Relaxed crystal structures

Sc3GaN (Pm-3m), relaxed in r2SCAN+rVV10:
{"group": "Pm-3m", "cell": {"a": 4.358}, "sites": [["Sc", "3c", 0, 0.5, 0.5], ["Ga", "1a", 0, 0, 0], ["N", "1b", 0.5, 0.5, 0.5]]}

Sc3SbS (C2/c), relaxed in r2SCAN+rVV10:
{"group": "C2/c", "cell": {"a": 10.968, "b": 13.062, "c": 6.086, "beta": 97.37}, "sites": [["Sc", "8f", 0.1012, 0.1438, 0.041], ["Sc", "8f", 0.1306, 0.2955, 0.6265], ["Sc", "8f", 0.1353, 0.4281, 0.1159], ["Sb", "8f", 0.1677, 0.0811, 0.52], ["S", "4e", 0, 0.2902, 0.25], ["S", "4e", 0, 0.5633, 0.25]]}

Sc3PN (Cmcm), relaxed in r2SCAN+rVV10:
{"group": "Cmcm", "cell": {"a": 3.451, "b": 10.884, "c": 8.318}, "sites": [["Sc", "4c", 0, 0.0623, 0.25], ["Sc", "8f", 0, 0.3704, 0.0524], ["P", "4c", 0, 0.7463, 0.25], ["N", "4a", 0, 0, 0]]}

Sc3PbN (Pm-3m), relaxed in r2SCAN+rVV10:
{"group": "Pm-3m", "cell": {"a": 4.458}, "sites": [["Sc", "3c", 0, 0.5, 0.5], ["Pb", "1a", 0, 0, 0], ["N", "1b", 0.5, 0.5, 0.5]]}

Sc3ZrO (Cm), relaxed in r2SCAN+rVV10:
{"group": "Cm", "cell": {"a": 10.337, "b": 6.412, "c": 5.741, "beta": 90.09}, "sites": [["Sc", "2a", 0, 0, 0], ["Sc", "2a", 0.2386, 0, 0.6434], ["Sc", "4b", 0.0005, 0.2486, 0.4591], ["Sc", "4b", 0.2515, 0.2513, 0.1651], ["Zr", "2a", 0.5038, 0, 0.9438], ["Zr", "2a", 0.7604, 0, 0.6503], ["O", "2a", 0.1305, 0, 0.3109], ["O", "2a", 0.8725, 0, 0.3085]]}

Sc3AsTe (P21/m), relaxed in r2SCAN+rVV10:
{"group": "P2_1/m", "cell": {"a": 6.442, "b": 3.973, "c": 8.819, "beta": 95.65}, "sites": [["Sc", "2e", 0.0175, 0.25, 0.1691], ["Sc", "2e", 0.5237, 0.25, 0.1709], ["Sc", "2e", 0.6883, 0.25, 0.5845], ["As", "2e", 0.7393, 0.25, 0.9176], ["Te", "2e", 0.2074, 0.25, 0.6511]]}

Sc3HgS (Pnma), relaxed in r2SCAN+rVV10:
{"group": "Pnma", "cell": {"a": 8.317, "b": 3.616, "c": 13.687}, "sites": [["Sc", "4c", 0.0315, 0.25, 0.1112], ["Sc", "4c", 0.1635, 0.25, 0.5169], ["Sc", "4c", 0.2957, 0.25, 0.7798], ["Hg", "4c", 0.4295, 0.25, 0.1744], ["S", "4c", 0.1631, 0.25, 0.9437]]}

Sc3SbS (Pnma), relaxed in r2SCAN+rVV10:
{"group": "Pnma", "cell": {"a": 8.012, "b": 3.842, "c": 13.398}, "sites": [["Sc", "4c", 0.0287, 0.25, 0.1127], ["Sc", "4c", 0.1614, 0.25, 0.5093], ["Sc", "4c", 0.3009, 0.25, 0.7807], ["Sb", "4c", 0.422, 0.25, 0.1725], ["S", "4c", 0.1601, 0.25, 0.9435]]}

Sc3MgIn (Cmcm), relaxed in r2SCAN+rVV10:
{"group": "Cmcm", "cell": {"a": 4.831, "b": 19.565, "c": 4.832}, "sites": [["Sc", "4c", 0, 0.0533, 0.25], ["Sc", "4c", 0, 0.2498, 0.25], ["Sc", "4c", 0, 0.4454, 0.25], ["Mg", "4c", 0, 0.8484, 0.25], ["In", "4c", 0, 0.6539, 0.25]]}

Sc3TlN (Pm-3m), relaxed in r2SCAN+rVV10:
{"group": "Pm-3m", "cell": {"a": 4.439}, "sites": [["Sc", "3c", 0, 0.5, 0.5], ["Tl", "1a", 0, 0, 0], ["N", "1b", 0.5, 0.5, 0.5]]}

Sc3SnN (Pm-3m), relaxed in r2SCAN+rVV10:
{"group": "Pm-3m", "cell": {"a": 4.432}, "sites": [["Sc", "3c", 0, 0.5, 0.5], ["Sn", "1a", 0, 0, 0], ["N", "1b", 0.5, 0.5, 0.5]]}

Sc3InN (Pm-3m), relaxed in r2SCAN+rVV10:
{"group": "Pm-3m", "cell": {"a": 4.442}, "sites": [["Sc", "3c", 0, 0.5, 0.5], ["In", "1a", 0, 0, 0], ["N", "1b", 0.5, 0.5, 0.5]]}

Sc3SnC (Pm-3m), relaxed in r2SCAN+rVV10:
{"group": "Pm-3m", "cell": {"a": 4.511}, "sites": [["Sc", "3c", 0, 0.5, 0.5], ["Sn", "1a", 0, 0, 0], ["C", "1b", 0.5, 0.5, 0.5]]}

Sc3InC (Pm-3m), relaxed in r2SCAN+rVV10:
{"group": "Pm-3m", "cell": {"a": 4.531}, "sites": [["Sc", "3c", 0, 0.5, 0.5], ["In", "1a", 0, 0, 0], ["C", "1b", 0.5, 0.5, 0.5]]}
